Relaxed point defects in Ni10SnGeB4O20 (P21/m)

Each is one defect in a periodic cell, named by the atoms that it adds and removes. Nearby atoms may have rearranged, and its site needn't be the most stable one. Unless it was free, the lattice is the bulk crystal's, which may come from another functional.

One O vacancy (B16Ge4Ni40O79Sn4), relaxed in r2SCAN+U:
143
Lattice="9.253 -6.0431 -0.0127 18.5059 0 -0.0254 -0.0381 0 12.2203" pbc="T T T"
Ni 9.275 -6.036 0.007
Ni 23.203 -4.554 -0.019
Ni 9.263 -3.025 -0.007
O 10.61 -4.539 0.548
O 19.892 -4.528 0.508
O 10.607 -1.509 0.539
O 19.865 -1.486 0.502
O 14.899 -2.994 0.929
O 14.905 -0.068 0.937
O 5.664 -2.998 0.96
O 5.656 -0.056 0.956
Ni 7.023 -4.546 1.406
Ni 16.259 -4.543 1.374
Sn 7.029 -1.519 1.421
Sn 16.27 -1.526 1.401
O 12.702 -4.551 1.732
B 11.327 -4.541 1.742
B 20.596 -4.537 1.719
O 21.971 -4.548 1.711
O 17.545 -3.032 1.733
O 3.455 -1.531 1.703
B 11.338 -1.519 1.698
O 12.707 -1.531 1.694
B 20.597 -1.507 1.675
O 17.549 -0.014 1.739
O 8.295 -3.033 1.757
O 8.294 -0.002 1.751
Ni 13.817 -3.043 2.663
Ni 23.077 -3.04 2.658
Ni 4.569 -0.006 2.678
Ni 13.821 -0.015 2.665
O 10.628 -4.536 2.925
O 19.887 -4.532 2.892
O 10.692 -1.512 2.944
O 19.942 -1.511 2.913
O 15.251 -4.543 3.241
O 24.506 -4.548 3.234
O 5.965 -1.524 3.245
O 15.222 -1.526 3.232
Ni 18.515 -6.041 3.441
Ni 18.512 -3.028 3.439
Ni 9.263 -3.028 3.459
Ni 0.01 -0.001 3.469
O 22.061 -2.911 4.349
O 8.123 -4.54 4.39
B 15.995 -4.536 4.393
O 17.374 -4.532 4.371
B 25.25 -4.543 4.387
O 12.81 -2.907 4.357
B 6.672 -1.518 4.447
O 8.041 -1.511 4.391
B 15.928 -1.517 4.434
O 17.298 -1.514 4.378
O 3.556 -0.127 4.37
O 12.81 -0.119 4.358
Ni 11.637 -4.535 4.704
Ni 20.887 -4.537 4.696
Ge 2.382 -1.516 4.721
Ge 11.637 -1.514 4.71
O 19.597 -2.867 5.148
O 10.345 -2.867 5.165
O 1.095 -0.16 5.175
O 10.346 -0.149 5.16
O 15.306 -4.532 5.62
O 24.563 -4.542 5.614
O 5.964 -1.519 5.618
O 15.225 -1.511 5.607
Ni 9.315 -4.533 6.088
Ni 18.561 -4.528 6.076
Ni 13.864 -3.02 6.09
Ni 23.113 -3.029 6.082
Ni 9.154 -1.506 6.105
Ni 18.406 -1.506 6.098
Ni 4.61 -0.003 6.099
Ni 13.862 -0.005 6.092
O 12.507 -4.533 6.554
O 21.753 -4.538 6.566
O 3.155 -1.52 6.583
O 12.413 -1.512 6.558
O 17.371 -5.884 7.022
O 26.65 -5.893 7.039
O 8.119 -3.178 7.034
O 17.373 -3.166 7.026
Ge 16.076 -4.53 7.476
Ge 25.343 -4.538 7.462
Ni 6.829 -1.511 7.484
Ni 16.092 -1.511 7.484
B 11.811 -4.542 7.73
B 21.046 -4.535 7.736
O 14.909 -5.931 7.82
O 24.171 -5.932 7.813
O 10.434 -4.537 7.791
O 19.676 -4.52 7.795
O 5.662 -3.146 7.84
O 14.908 -3.136 7.831
B 2.469 -1.511 7.806
O 10.342 -1.503 7.804
B 11.722 -1.513 7.784
O 19.593 -1.479 7.819
Ni 18.452 -6.041 8.727
Ni 9.197 -2.997 8.738
Ni 18.453 -3.013 8.728
Ni 9.26 -6.016 8.777
O 12.511 -4.564 8.923
O 21.753 -4.545 8.938
O 12.464 -1.522 8.936
O 3.204 -1.529 8.963
O 17.019 -4.519 9.243
O 7.797 -4.547 9.264
O 7.827 -1.501 9.284
O 17.12 -1.463 9.288
Ni 13.851 -3.062 9.523
Ni 4.645 -3.033 9.528
Ni 4.641 -0.017 9.528
Ni 13.896 -0.029 9.512
O 10.138 -3.011 10.438
O 19.431 -2.998 10.429
O 10.168 -0.01 10.441
B 7.138 -4.553 10.503
O 14.997 -4.559 10.484
B 16.363 -4.536 10.486
O 24.276 -4.546 10.472
O 5.749 -1.535 10.465
B 7.122 -1.517 10.46
O 15.016 -1.544 10.452
B 16.388 -1.502 10.451
Sn 11.237 -4.728 10.66
Sn 20.688 -4.547 10.758
Ni 11.437 -1.566 10.791
Ni 20.701 -1.501 10.785
O 22.062 -6.016 11.22
O 12.719 -3.162 11.205
O 22.052 -3.078 11.224
O 3.556 -0.015 11.248
O 17.1 -4.529 11.644
O 7.87 -4.569 11.664
O 7.823 -1.517 11.67
O 17.101 -1.488 11.66
Ni 13.836 -4.554 12.193
Ni 18.464 -3.028 12.193
Ni 13.738 -1.566 12.165
Ni 4.528 -1.528 12.195
Ni 9.212 -0.007 12.206
